Relaxed structures from a DFT study of Al on Si's site at the triple Shockley stacking fault (5,3) on (0001) in SiC (P63mc); 4H polytype

They can include metastable forms, forms that only their symmetry keeps from distorting, and reference structures, such as a clean host or a free molecule. Many lattices were held, and may come from another functional. Learned potentials proposed many of the starting structures, and made any amorphous part.

A periodic cell with the fault and a point defect at one site (1 Al, 144 C and 143 Si atoms, charge -1), relaxed in r2SCAN:
288
Lattice="9.2277 -5.3276 0 0 10.6552 0 -1.538 -0.8879 30.1988" pbc="T T T"
Si 4.614 -2.664 0.009
Si 7.69 -2.664 0.009
Si 0 0 0.009
Si 3.076 0 0.009
Si 6.152 0 0.009
Si 1.538 2.664 0.009
Si 4.614 2.664 0.009
Si 7.69 2.664 0.009
Si 0 5.328 0.009
Si 3.076 5.328 0.009
Si 6.152 5.328 0.009
Si 1.538 7.991 0.009
C 4.614 -2.664 1.9
C 7.69 -2.664 1.9
C 0 0 1.9
C 3.076 0 1.9
C 6.152 0 1.9
C 1.538 2.664 1.9
C 4.614 2.664 1.9
C 7.69 2.664 1.9
C 0 5.328 1.9
C 3.076 5.328 1.9
C 6.152 5.328 1.9
C 1.538 7.992 1.9
Si 6.152 -3.552 2.527
Si 1.538 -0.888 2.527
Si 4.614 -0.888 2.527
Si 7.69 -0.888 2.527
Si 0 1.776 2.527
Si 3.076 1.776 2.527
Si 6.152 1.776 2.527
Si 1.539 4.44 2.527
Si 4.614 4.44 2.527
Si 7.69 4.44 2.527
Si 0 7.104 2.527
Si 3.076 7.104 2.527
C 6.152 -3.552 4.41
C 1.538 -0.888 4.41
C 4.614 -0.888 4.41
C 7.69 -0.888 4.41
C 0 1.776 4.41
C 3.076 1.776 4.41
C 6.152 1.775 4.41
C 1.538 4.44 4.41
C 4.614 4.44 4.41
C 7.69 4.44 4.41
C 0 7.103 4.41
C 3.076 7.103 4.41
Si 7.69 -4.44 5.046
Si 3.076 -1.776 5.045
Si 6.152 -1.776 5.046
Si 1.538 0.888 5.046
Si 4.614 0.888 5.046
Si 7.69 0.888 5.046
Si 0.001 3.551 5.045
Si 3.076 3.551 5.046
Si 6.152 3.551 5.045
Si 1.538 6.215 5.046
Si 4.614 6.215 5.046
Si 0 8.879 5.046
C 7.69 -4.44 6.934
C 3.076 -1.775 6.932
C 6.152 -1.776 6.934
C 1.538 0.887 6.933
C 4.614 0.887 6.934
C 7.69 0.887 6.934
C 0.001 3.551 6.932
C 3.076 3.551 6.934
C 6.151 3.551 6.932
C 1.538 6.215 6.934
C 4.614 6.215 6.934
C 0 8.879 6.934
Si 6.152 -3.552 7.566
Si 1.538 -0.888 7.565
Si 4.613 -0.888 7.565
Si 7.691 -0.889 7.563
Si 0.001 1.775 7.565
Si 3.076 1.775 7.567
Si 6.151 1.776 7.565
Si 1.538 4.439 7.565
Si 4.614 4.439 7.565
Si 7.688 4.438 7.564
Si 0 7.103 7.566
Si 3.076 7.105 7.563
C 6.152 -3.552 9.447
C 1.538 -0.888 9.445
C 4.614 -0.888 9.445
C 7.694 -0.89 9.442
C 0.001 1.775 9.445
C 3.076 1.775 9.446
C 6.151 1.775 9.445
C 1.539 4.439 9.445
C 4.613 4.439 9.445
C 7.686 4.437 9.442
C 0 7.103 9.447
C 3.076 7.107 9.441
Si 4.614 -2.662 10.08
Si 7.692 -2.665 10.08
Si -0.004 -0.003 10.076
Si 3.076 0 10.084
Si 6.156 -0.003 10.075
Si 1.539 2.663 10.084
Si 4.613 2.663 10.084
Si 7.688 2.663 10.08
Si 0.002 5.326 10.08
Si 3.076 5.332 10.076
Si 6.15 5.326 10.08
Si 1.538 7.993 10.08
C -0.009 -0.005 11.947
C 6.161 -0.005 11.947
C 3.076 5.337 11.947
C 4.615 -2.661 11.961
C 7.693 -2.666 11.961
C 3.076 0.001 11.962
C 1.54 2.662 11.962
C 4.613 2.663 11.962
C 7.687 2.661 11.961
C 0.004 5.326 11.961
C 6.149 5.327 11.961
C 1.537 7.995 11.961
Si 7.688 -4.444 12.593
Si 3.076 -1.771 12.595
Si 6.156 -1.776 12.593
Si 1.527 0.881 12.602
Si 4.625 0.881 12.602
Si 7.692 0.884 12.593
Si 0.006 3.549 12.595
Si 6.147 3.549 12.595
Si 3.076 3.564 12.602
Si 1.541 6.219 12.593
Si 4.612 6.219 12.593
Si -0.004 8.879 12.593
C 1.468 0.847 14.448
C 4.685 0.847 14.447
C 3.077 3.633 14.448
C 7.676 -4.443 14.478
C 3.077 -1.772 14.478
C 6.163 -1.786 14.478
C 7.705 0.884 14.478
C 0.005 3.549 14.478
C 6.149 3.549 14.478
C 1.534 6.23 14.478
C 4.619 6.23 14.478
C -0.01 8.869 14.478
Si 6.152 -3.552 15.1
Si 1.527 -0.88 15.093
Si 4.626 -0.88 15.093
Si 7.696 -0.891 15.1
Si 0.002 1.761 15.093
Al 3.076 1.775 15.103
Si 6.151 1.762 15.093
Si 1.552 4.446 15.093
Si 4.601 4.446 15.093
Si 7.685 4.437 15.099
Si 0.001 7.103 15.1
Si 3.076 7.11 15.1
C 6.153 -3.552 16.993
C 1.539 -0.887 16.992
C 4.615 -0.887 16.992
C 7.692 -0.888 16.992
C 0.002 1.776 16.992
C 6.152 1.776 16.992
C 1.54 4.439 16.992
C 4.614 4.439 16.992
C 7.69 4.44 16.992
C 0.001 7.104 16.993
C 3.077 7.104 16.992
C 3.077 1.776 17.082
Si 4.615 -2.66 17.616
Si 7.694 -2.665 17.616
Si 0.003 0.001 17.616
Si 3.077 0.012 17.627
Si 6.151 0.002 17.616
Si 1.549 2.658 17.627
Si 4.605 2.658 17.627
Si 7.687 2.662 17.616
Si 0.004 5.326 17.616
Si 3.077 5.325 17.616
Si 6.15 5.326 17.616
Si 1.539 7.995 17.616
C 4.615 -2.665 19.517
C 7.689 -2.663 19.517
C 0.002 0.001 19.518
C 3.077 -0.01 19.531
C 6.152 0.001 19.518
C 1.529 2.669 19.531
C 4.624 2.669 19.531
C 7.692 2.664 19.517
C 0 5.329 19.517
C 3.077 5.327 19.518
C 6.154 5.328 19.517
C 1.538 7.991 19.517
Si 6.153 -3.552 20.134
Si 1.539 -0.89 20.139
Si 4.613 -0.89 20.139
Si 7.69 -0.888 20.134
Si 0 1.777 20.139
Si 3.076 1.776 20.131
Si 6.153 1.778 20.139
Si 1.536 4.44 20.139
Si 4.616 4.44 20.139
Si 7.691 4.44 20.134
Si 0.001 7.104 20.134
Si 3.077 7.103 20.134
C 6.151 -3.552 22.029
C 1.536 -0.89 22.032
C 4.615 -0.89 22.032
C 7.69 -0.889 22.029
C -0.003 1.774 22.032
C 3.076 1.775 22.029
C 6.153 1.774 22.032
C 1.538 4.442 22.032
C 4.613 4.442 22.032
C 7.689 4.439 22.029
C 0 7.103 22.029
C 3.076 7.104 22.029
Si 7.689 -4.441 22.651
Si 3.076 -1.776 22.651
Si 6.152 -1.777 22.651
Si 1.538 0.888 22.65
Si 4.613 0.888 22.65
Si 7.69 0.887 22.651
Si 0 3.551 22.651
Si 3.075 3.551 22.65
Si 6.151 3.551 22.651
Si 1.538 6.216 22.651
Si 4.613 6.216 22.651
Si -0.001 8.879 22.651
C 7.689 -4.441 24.543
C 3.076 -1.776 24.543
C 6.152 -1.776 24.543
C 1.537 0.888 24.543
C 4.614 0.888 24.543
C 7.69 0.887 24.543
C 0 3.551 24.543
C 3.076 3.552 24.543
C 6.152 3.551 24.543
C 1.538 6.216 24.543
C 4.614 6.216 24.543
C -0.001 8.879 24.543
Si 4.614 -2.664 25.171
Si 7.69 -2.664 25.171
Si 0 0 25.17
Si 3.076 0 25.17
Si 6.152 0 25.17
Si 1.538 2.663 25.17
Si 4.614 2.663 25.17
Si 7.689 2.663 25.171
Si 0 5.327 25.17
Si 3.076 5.328 25.17
Si 6.151 5.327 25.171
Si 1.538 7.992 25.171
C 4.614 -2.664 27.066
C 7.69 -2.664 27.066
C 0 0 27.066
C 3.076 0 27.066
C 6.152 0 27.066
C 1.538 2.664 27.066
C 4.614 2.664 27.066
C 7.69 2.664 27.066
C 0 5.328 27.066
C 3.076 5.328 27.066
C 6.152 5.327 27.066
C 1.538 7.992 27.066
Si 7.69 -4.44 27.688
Si 3.076 -1.776 27.689
Si 6.152 -1.776 27.689
Si 1.538 0.888 27.688
Si 4.614 0.888 27.688
Si 7.69 0.888 27.688
Si 0 3.552 27.688
Si 3.076 3.552 27.688
Si 6.152 3.552 27.688
Si 1.538 6.216 27.688
Si 4.614 6.216 27.688
Si 0 8.879 27.688
C 7.69 -4.44 29.576
C 3.076 -1.776 29.576
C 6.152 -1.776 29.576
C 1.538 0.888 29.576
C 4.614 0.888 29.576
C 7.69 0.888 29.576
C 0 3.552 29.576
C 3.076 3.552 29.576
C 6.152 3.552 29.576
C 1.538 6.216 29.576
C 4.614 6.216 29.576
C 0 8.879 29.576

A periodic cell with the fault and a point defect at one site (1 Al, 144 C and 143 Si atoms, charge -1), relaxed in r2SCAN:
288
Lattice="9.2277 -5.3276 0 0 10.6552 0 -1.538 -0.8879 30.1988" pbc="T T T"
Si 4.615 -2.664 0.008
Si 7.691 -2.664 0.008
Si 0.001 0 0.007
Si 3.077 0 0.008
Si 6.153 0 0.008
Si 1.539 2.663 0.008
Si 4.615 2.663 0.008
Si 7.691 2.663 0.008
Si 0.001 5.327 0.008
Si 3.077 5.327 0.008
Si 6.153 5.327 0.008
Si 1.539 7.991 0.008
C 4.615 -2.664 1.902
C 7.691 -2.664 1.901
C 0.001 0 1.901
C 3.077 0 1.901
C 6.153 0 1.902
C 1.539 2.663 1.901
C 4.615 2.663 1.901
C 7.691 2.663 1.902
C 0.001 5.327 1.902
C 3.077 5.327 1.901
C 6.153 5.327 1.901
C 1.539 7.991 1.901
Si 6.153 -3.552 2.526
Si 1.539 -0.888 2.526
Si 4.615 -0.888 2.526
Si 7.691 -0.888 2.526
Si 0.001 1.775 2.526
Si 3.077 1.775 2.526
Si 6.153 1.775 2.526
Si 1.539 4.439 2.526
Si 4.615 4.439 2.526
Si 7.691 4.439 2.526
Si 0.001 7.103 2.526
Si 3.077 7.103 2.526
C 6.153 -3.553 4.411
C 1.539 -0.889 4.411
C 4.615 -0.889 4.411
C 7.691 -0.889 4.411
C 0.001 1.775 4.411
C 3.077 1.775 4.411
C 6.153 1.775 4.411
C 1.539 4.439 4.411
C 4.615 4.439 4.411
C 7.691 4.439 4.411
C 0.001 7.102 4.411
C 3.077 7.102 4.411
Si 7.691 -4.441 5.045
Si 3.077 -1.777 5.045
Si 6.153 -1.777 5.045
Si 1.539 0.887 5.045
Si 4.615 0.887 5.045
Si 7.691 0.887 5.045
Si 0.001 3.551 5.045
Si 3.077 3.551 5.045
Si 6.153 3.551 5.045
Si 1.539 6.214 5.045
Si 4.615 6.214 5.045
Si 0.001 8.878 5.045
C 7.69 -4.441 6.934
C 3.076 -1.777 6.935
C 6.152 -1.777 6.935
C 1.538 0.886 6.934
C 4.614 0.886 6.935
C 7.69 0.886 6.935
C 0 3.55 6.935
C 3.076 3.55 6.935
C 6.152 3.55 6.935
C 1.538 6.214 6.935
C 4.614 6.214 6.934
C 0 8.878 6.934
Si 6.152 -3.553 7.563
Si 1.538 -0.889 7.564
Si 4.614 -0.889 7.564
Si 7.69 -0.889 7.564
Si 0.001 1.774 7.564
Si 3.076 1.774 7.563
Si 6.152 1.775 7.564
Si 1.538 4.438 7.564
Si 4.614 4.438 7.564
Si 7.69 4.439 7.564
Si 0 7.103 7.564
Si 3.076 7.102 7.564
C 6.153 -3.553 9.444
C 1.538 -0.889 9.446
C 4.614 -0.889 9.446
C 7.69 -0.889 9.446
C 0 1.774 9.446
C 3.076 1.774 9.444
C 6.152 1.774 9.446
C 1.538 4.438 9.446
C 4.614 4.438 9.446
C 7.69 4.439 9.446
C 0 7.103 9.444
C 3.076 7.102 9.446
Si 4.616 -2.666 10.077
Si 7.69 -2.666 10.079
Si 0 -0.001 10.081
Si 3.076 -0.001 10.079
Si 6.152 -0.001 10.08
Si 1.538 2.662 10.079
Si 4.613 2.662 10.078
Si 7.69 2.663 10.079
Si 0 5.328 10.078
Si 3.076 5.326 10.079
Si 6.153 5.327 10.079
Si 1.538 7.991 10.079
C 4.617 -2.667 11.956
C 7.691 -2.665 11.959
C 0 -0.001 11.961
C 3.076 -0.002 11.959
C 6.152 -0.001 11.961
C 1.538 2.662 11.959
C 4.611 2.661 11.956
C 7.69 2.664 11.959
C 0 5.33 11.956
C 3.076 5.326 11.961
C 6.153 5.326 11.959
C 1.538 7.991 11.959
Si 7.691 -4.441 12.599
Si 3.08 -1.779 12.59
Si 6.154 -1.778 12.594
Si 1.537 0.886 12.598
Si 4.612 0.886 12.594
Si 7.69 0.889 12.594
Si 3.074 3.549 12.594
Si 6.148 3.549 12.59
Si 0 3.555 12.59
Si 1.538 6.217 12.594
Si 4.616 6.213 12.594
Si 0 8.88 12.598
C 7.692 -4.441 14.476
C 3.085 -1.782 14.461
C 6.156 -1.778 14.475
C 1.537 0.886 14.476
C 4.612 0.885 14.475
C 7.689 0.89 14.475
C 3.073 3.55 14.475
C 6.144 3.546 14.461
C 0.001 3.561 14.461
C 1.539 6.218 14.475
C 4.617 6.212 14.475
C 0 8.88 14.476
Si 6.157 -3.556 15.109
Si 1.549 -0.895 15.116
Si 4.616 -0.893 15.106
Si 7.693 -0.886 15.107
Si 0.001 1.787 15.116
Si 3.071 1.772 15.109
Si 6.148 1.775 15.106
Si 1.536 4.442 15.106
Si 4.613 4.435 15.107
Si 7.68 4.433 15.116
Si 0 7.109 15.109
Si 3.08 7.103 15.106
C 6.157 -3.555 16.991
C 1.609 -0.929 16.962
C 4.629 -0.892 16.991
C 7.686 -0.874 16.991
C 3.072 1.773 16.991
C 6.142 1.764 16.991
C 0.001 1.857 16.962
C 4.599 4.436 16.991
C 7.62 4.398 16.962
C 1.543 4.454 16.991
C 0.001 7.108 16.991
C 3.087 7.092 16.991
Si 4.62 -2.668 17.617
Si 7.705 -2.658 17.61
Al 0 0 17.622
Si 3.075 -0.016 17.61
Si 6.153 -0.001 17.618
Si 1.525 2.67 17.61
Si 4.608 2.66 17.617
Si 7.677 2.672 17.61
Si 0.001 5.334 17.617
Si 3.076 5.327 17.618
Si 6.153 5.311 17.611
Si 1.552 8 17.61
C 4.616 -2.665 19.514
C 7.693 -2.663 19.514
C 3.076 -0.003 19.514
C 6.152 0 19.516
C 1.536 2.664 19.514
C 4.613 2.663 19.514
C 7.688 2.665 19.514
C 0.001 5.329 19.514
C 3.076 5.327 19.516
C 6.153 5.325 19.514
C 1.54 7.993 19.514
C 0 -0.001 19.603
Si 6.156 -3.555 20.128
Si 1.527 -0.882 20.143
Si 4.612 -0.888 20.133
Si 7.691 -0.891 20.133
Si 0 1.762 20.143
Si 3.072 1.773 20.128
Si 6.154 1.777 20.133
Si 1.537 4.437 20.132
Si 4.617 4.439 20.133
Si 7.701 4.446 20.143
Si 0.001 7.108 20.128
Si 3.075 7.105 20.132
C 6.153 -3.553 22.026
C 1.546 -0.894 22.043
C 4.615 -0.89 22.028
C 7.69 -0.887 22.028
C 0 1.785 22.043
C 3.074 1.774 22.026
C 6.15 1.775 22.028
C 1.537 4.441 22.028
C 4.612 4.438 22.028
C 7.681 4.434 22.042
C 0 7.104 22.026
C 3.077 7.103 22.028
Si 6.153 -1.777 22.647
Si 4.612 0.887 22.647
Si 7.689 0.889 22.647
Si 3.074 3.55 22.647
Si 1.538 6.216 22.647
Si 4.615 6.214 22.647
Si 7.691 -4.441 22.651
Si 3.078 -1.778 22.654
Si 1.536 0.886 22.651
Si 6.149 3.55 22.654
Si 0 3.553 22.654
Si 0 8.88 22.651
C 7.689 -4.44 24.546
C 3.079 -1.778 24.547
C 6.152 -1.777 24.542
C 1.538 0.888 24.546
C 4.613 0.887 24.542
C 7.69 0.888 24.542
C 6.148 3.55 24.547
C 0 3.555 24.547
C 3.075 3.551 24.542
C 1.538 6.216 24.542
C 4.614 6.215 24.542
C 0 8.878 24.546
Si 4.615 -2.665 25.17
Si 7.69 -2.664 25.169
Si 0 0 25.169
Si 3.076 -0.001 25.169
Si 6.152 0 25.167
Si 1.537 2.664 25.169
Si 4.612 2.663 25.17
Si 7.689 2.663 25.169
Si 0 5.329 25.17
Si 3.076 5.327 25.167
Si 6.151 5.326 25.17
Si 1.539 7.991 25.169
C 4.616 -2.665 27.067
C 7.69 -2.664 27.067
C 0.001 0 27.067
C 3.077 0 27.067
C 6.152 0 27.066
C 1.538 2.664 27.067
C 4.613 2.663 27.067
C 7.69 2.663 27.067
C 0 5.329 27.067
C 3.076 5.327 27.065
C 6.152 5.327 27.067
C 1.539 7.991 27.067
Si 7.69 -4.44 27.687
Si 3.077 -1.776 27.687
Si 6.153 -1.776 27.687
Si 1.539 0.888 27.687
Si 4.614 0.887 27.687
Si 7.69 0.888 27.687
Si 0 3.552 27.687
Si 3.076 3.552 27.687
Si 6.152 3.551 27.687
Si 1.539 6.216 27.687
Si 4.614 6.215 27.687
Si 0.001 8.879 27.687
C 7.691 -4.44 29.576
C 3.077 -1.776 29.577
C 6.153 -1.776 29.577
C 1.539 0.888 29.577
C 4.615 0.887 29.577
C 7.69 0.888 29.577
C 0.001 3.552 29.577
C 3.077 3.552 29.577
C 6.152 3.551 29.577
C 1.539 6.215 29.577
C 4.615 6.215 29.577
C 0.001 8.879 29.576

A periodic cell with the fault and a point defect at one site (1 Al, 144 C and 143 Si atoms, charge -1), relaxed in r2SCAN:
288
Lattice="9.2277 -5.3276 0 0 10.6552 0 -1.538 -0.8879 30.1988" pbc="T T T"
Si 4.614 -2.664 0.009
Si 7.69 -2.664 0.01
Si 0 0 0.01
Si 3.076 0 0.01
Si 6.152 0 0.009
Si 1.538 2.663 0.01
Si 4.614 2.664 0.01
Si 7.69 2.663 0.009
Si 0 5.327 0.009
Si 3.076 5.327 0.009
Si 6.152 5.327 0.009
Si 1.538 7.991 0.01
C 4.614 -2.664 1.899
C 7.69 -2.664 1.899
C 0 0 1.899
C 3.076 0 1.899
C 6.152 0 1.899
C 1.538 2.663 1.899
C 4.614 2.663 1.899
C 7.69 2.664 1.899
C 0 5.327 1.899
C 3.076 5.327 1.898
C 6.152 5.327 1.899
C 1.538 7.991 1.899
Si 6.152 -3.552 2.528
Si 1.538 -0.888 2.528
Si 4.614 -0.888 2.528
Si 7.69 -0.888 2.528
Si 0 1.775 2.528
Si 3.076 1.775 2.528
Si 6.152 1.775 2.528
Si 1.538 4.439 2.528
Si 4.613 4.44 2.527
Si 7.69 4.439 2.528
Si 0 7.103 2.528
Si 3.076 7.103 2.528
C 6.152 -3.553 4.408
C 1.538 -0.888 4.409
C 4.614 -0.889 4.409
C 7.69 -0.888 4.408
C 0 1.775 4.409
C 3.075 1.775 4.409
C 6.151 1.775 4.408
C 1.538 4.44 4.409
C 4.613 4.439 4.408
C 7.689 4.439 4.409
C -0.001 7.103 4.408
C 3.076 7.104 4.408
Si 7.69 -4.44 5.047
Si 3.075 -1.776 5.047
Si 6.153 -1.777 5.045
Si 1.538 0.887 5.048
Si 4.613 0.887 5.047
Si 7.689 0.887 5.047
Si 0 3.551 5.047
Si 3.075 3.551 5.047
Si 6.15 3.55 5.045
Si 1.538 6.217 5.045
Si 4.613 6.215 5.047
Si 0 8.879 5.047
C 7.689 -4.441 6.932
C 3.075 -1.776 6.932
C 6.155 -1.779 6.929
C 1.537 0.887 6.934
C 4.613 0.886 6.932
C 7.689 0.887 6.933
C 6.147 3.549 6.929
C 0 3.551 6.932
C 3.074 3.551 6.932
C 1.537 6.219 6.929
C 4.613 6.215 6.933
C -0.001 8.88 6.932
Si 6.153 -3.554 7.565
Si 1.537 -0.887 7.57
Si 4.617 -0.891 7.561
Si 7.691 -0.89 7.565
Si 0 1.774 7.57
Si 3.074 1.774 7.57
Si 6.149 1.774 7.565
Si 1.537 4.444 7.561
Si 4.611 4.438 7.565
Si 7.685 4.436 7.561
Si -0.001 7.105 7.565
Si 3.075 7.105 7.565
C 6.153 -3.554 9.446
C 1.537 -0.887 9.447
C 4.622 -0.893 9.432
C 7.693 -0.889 9.446
C 0.001 1.774 9.447
C 3.074 1.775 9.447
C 6.149 1.773 9.446
C 1.537 4.449 9.432
C 4.61 4.438 9.446
C 7.68 4.434 9.432
C -0.002 7.106 9.446
C 3.076 7.106 9.446
Si 4.617 -2.664 10.078
Si 7.694 -2.667 10.08
Si -0.012 -0.007 10.087
Si 3.086 -0.007 10.087
Si 6.153 -0.004 10.078
Si 1.537 2.676 10.087
Si 4.608 2.66 10.08
Si 7.685 2.664 10.078
Si 0.002 5.331 10.078
Si 3.073 5.331 10.078
Si 6.149 5.324 10.078
Si 1.537 7.997 10.08
C -0.071 -0.041 11.933
C 3.146 -0.041 11.933
C 1.538 2.745 11.933
C 4.624 -2.675 11.963
C 7.694 -2.666 11.963
C 6.166 -0.004 11.963
C 4.61 2.661 11.963
C 7.679 2.653 11.963
C -0.004 5.342 11.963
C 3.08 5.342 11.963
C 6.137 5.324 11.963
C 1.538 7.996 11.963
Si 7.691 -4.454 12.578
Si 3.088 -1.768 12.578
Si 6.157 -1.779 12.585
Al 1.538 0.888 12.588
Si 4.612 0.873 12.578
Si 7.69 0.888 12.586
Si 6.146 3.548 12.585
Si 0.013 3.558 12.578
Si 3.062 3.557 12.578
Si 1.538 6.222 12.585
Si 4.614 6.215 12.586
Si -0.012 8.887 12.578
C 7.691 -4.439 14.478
C 3.075 -1.775 14.478
C 6.153 -1.776 14.478
C 4.613 0.888 14.478
C 7.69 0.888 14.48
C 0.001 3.551 14.478
C 3.076 3.551 14.478
C 6.152 3.551 14.478
C 1.538 6.216 14.478
C 4.614 6.216 14.48
C 0.001 8.88 14.478
C 1.538 0.888 14.567
Si 6.155 -3.553 15.098
Si 1.538 -0.875 15.109
Si 4.612 -0.886 15.097
Si 7.693 -0.89 15.098
Si 0.012 1.769 15.109
Si 3.065 1.769 15.109
Si 6.149 1.775 15.098
Si 1.538 4.437 15.097
Si 4.611 4.438 15.098
Si 7.692 4.441 15.097
Si 0.001 7.107 15.098
Si 3.076 7.107 15.098
C 6.152 -3.55 16.994
C 1.539 -0.898 17.008
C 4.614 -0.887 16.993
C 7.689 -0.887 16.994
C -0.008 1.781 17.008
C 3.086 1.781 17.008
C 6.154 1.777 16.994
C 1.539 4.439 16.993
C 4.616 4.44 16.994
C 7.691 4.44 16.993
C 0.001 7.103 16.994
C 3.076 7.102 16.994
Si 4.614 -2.663 17.617
Si 7.688 -2.662 17.624
Si 0.002 0.001 17.621
Si 3.075 0.001 17.621
Si 6.152 0.001 17.617
Si 1.539 2.662 17.621
Si 4.617 2.665 17.624
Si 7.692 2.664 17.617
Si 0 5.327 17.617
Si 3.077 5.327 17.617
Si 6.153 5.329 17.617
Si 1.539 7.989 17.624
C 4.614 -2.664 19.517
C 7.687 -2.662 19.522
C 0 0 19.52
C 3.077 0 19.52
C 6.152 0.001 19.517
C 1.539 2.665 19.521
C 4.618 2.666 19.522
C 7.692 2.664 19.517
C 0 5.327 19.517
C 3.077 5.327 19.517
C 6.153 5.329 19.517
C 1.539 7.988 19.522
Si 6.151 -3.551 20.138
Si 1.539 -0.889 20.137
Si 4.614 -0.888 20.137
Si 7.689 -0.887 20.138
Si 0 1.776 20.137
Si 3.077 1.776 20.137
Si 6.154 1.777 20.138
Si 1.539 4.44 20.137
Si 4.616 4.441 20.138
Si 7.691 4.44 20.137
Si 0 7.102 20.138
Si 3.076 7.102 20.138
C 6.151 -3.552 22.03
C 1.538 -0.889 22.029
C 4.614 -0.889 22.029
C 7.69 -0.888 22.03
C -0.001 1.776 22.029
C 3.076 1.776 22.029
C 6.152 1.775 22.03
C 1.538 4.44 22.029
C 4.614 4.44 22.03
C 7.689 4.439 22.029
C -0.001 7.103 22.03
C 3.076 7.103 22.03
Si 7.689 -4.44 22.652
Si 3.076 -1.776 22.652
Si 6.152 -1.776 22.652
Si 1.538 0.888 22.651
Si 4.614 0.887 22.652
Si 7.69 0.887 22.653
Si 0 3.551 22.652
Si 3.076 3.551 22.652
Si 6.152 3.551 22.652
Si 1.538 6.215 22.652
Si 4.614 6.215 22.653
Si 0 8.879 22.652
C 7.689 -4.441 24.541
C 3.076 -1.776 24.541
C 6.152 -1.777 24.542
C 1.538 0.887 24.541
C 4.614 0.887 24.541
C 7.69 0.887 24.542
C 0 3.551 24.541
C 3.076 3.551 24.541
C 6.151 3.551 24.541
C 1.538 6.215 24.542
C 4.614 6.215 24.542
C 0 8.879 24.541
Si 4.614 -2.664 25.171
Si 7.69 -2.665 25.171
Si 0 -0.001 25.171
Si 3.076 0 25.171
Si 6.152 -0.001 25.171
Si 1.538 2.663 25.171
Si 4.614 2.663 25.171
Si 7.69 2.663 25.171
Si 0 5.327 25.171
Si 3.076 5.327 25.171
Si 6.152 5.327 25.171
Si 1.538 7.991 25.171
C 4.614 -2.664 27.065
C 7.69 -2.664 27.064
C 0 0 27.064
C 3.076 0 27.064
C 6.152 -0.001 27.065
C 1.538 2.663 27.064
C 4.614 2.663 27.064
C 7.69 2.663 27.064
C 0 5.327 27.065
C 3.076 5.327 27.065
C 6.152 5.327 27.065
C 1.538 7.991 27.064
Si 7.69 -4.44 27.689
Si 3.076 -1.776 27.689
Si 6.152 -1.776 27.689
Si 1.538 0.887 27.689
Si 4.614 0.888 27.689
Si 7.69 0.887 27.689
Si 0 3.551 27.689
Si 3.076 3.551 27.689
Si 6.152 3.551 27.689
Si 1.538 6.215 27.689
Si 4.614 6.215 27.689
Si 0 8.879 27.689
C 7.69 -4.44 29.574
C 3.076 -1.776 29.574
C 6.152 -1.776 29.574
C 1.538 0.888 29.574
C 4.614 0.888 29.574
C 7.69 0.888 29.574
C 0 3.551 29.574
C 3.076 3.551 29.574
C 6.152 3.551 29.574
C 1.538 6.215 29.574
C 4.614 6.215 29.574
C 0 8.879 29.574
